Relaxed crystal structures

Mg2PdGeO6 (R3), relaxed in r2SCAN+rVV10:
{"group": "R3", "cell": {"a": 5.036, "c": 13.712}, "sites": [["Mg", "3a", 0, 0, 0.359], ["Mg", "3a", 0, 0, 0.6402], ["Pd", "3a", 0, 0, 0.1571], ["Ge", "3a", 0, 0, 0.8435], ["O", "9b", 0.328, 0.0286, 0.246], ["O", "9b", 0.7015, 0.9931, 0.7544]]}

SrPd(SO3)2 (P-1), relaxed in r2SCAN+rVV10:
{"group": "P-1", "cell": {"a": 4.212, "b": 7.501, "c": 5.432, "alpha": 97.95, "beta": 74.2, "gamma": 83.5}, "sites": [["Pd", "1a", 0, 0, 0], ["Sr", "1h", 0.5, 0.5, 0.5], ["S", "2i", 0.3046, 0.2292, 0.0457], ["O", "2i", 0.5735, 0.1803, 0.1809], ["O", "2i", 0.0993, 0.3948, 0.2292], ["O", "2i", 0.4697, 0.2708, 0.7899]]}

PdGe4O4 (F-43m), relaxed in r2SCAN+rVV10:
{"group": "F-43m", "cell": {"a": 9.487}, "sites": [["Pd", "4a", 0, 0, 0], ["Ge", "16e", 0.1424, 0.1424, 0.1424], ["O", "16e", 0.346, 0.346, 0.346]]}

CdPdSn2O6 (Cmmm), relaxed in r2SCAN+rVV10:
{"group": "Cmmm", "cell": {"a": 7.443, "b": 10.357, "c": 3.217}, "sites": [["Pd", "2a", 0, 0, 0], ["Cd", "2b", 0.5, 0, 0], ["Sn", "4f", 0.25, 0.25, 0.5], ["O", "8p", 0.1974, 0.1293, 0], ["O", "4j", 0, 0.3374, 0.5]]}

CaPdSn2O6 (Cmmm), relaxed in r2SCAN+rVV10:
{"group": "Cmmm", "cell": {"a": 7.376, "b": 10.441, "c": 3.251}, "sites": [["Pd", "2a", 0, 0, 0], ["Ca", "2b", 0.5, 0, 0], ["Sn", "4f", 0.25, 0.25, 0.5], ["O", "8p", 0.2003, 0.129, 0], ["O", "4j", 0, 0.3355, 0.5]]}

SrPdSn2O6 (Cmmm), relaxed in r2SCAN+rVV10:
{"group": "Cmmm", "cell": {"a": 7.415, "b": 10.702, "c": 3.271}, "sites": [["Pd", "2a", 0, 0, 0], ["Sr", "2b", 0.5, 0, 0], ["Sn", "4f", 0.25, 0.25, 0.5], ["O", "8p", 0.1982, 0.1304, 0], ["O", "4j", 0, 0.3261, 0.5]]}

CaCdPd2Sn4O12 (Pmmm), relaxed in r2SCAN+rVV10:
{"group": "Pmmm", "cell": {"a": 7.407, "b": 10.398, "c": 3.235}, "sites": [["Pd", "1a", 0, 0, 0], ["Pd", "1f", 0.5, 0.5, 0], ["Ca", "1b", 0.5, 0, 0], ["Cd", "1e", 0, 0.5, 0], ["Sn", "4z", 0.2503, 0.2514, 0.5], ["O", "4y", 0.1994, 0.1296, 0], ["O", "4y", 0.3014, 0.3714, 0], ["O", "2n", 0, 0.3378, 0.5], ["O", "2p", 0.5, 0.1652, 0.5]]}
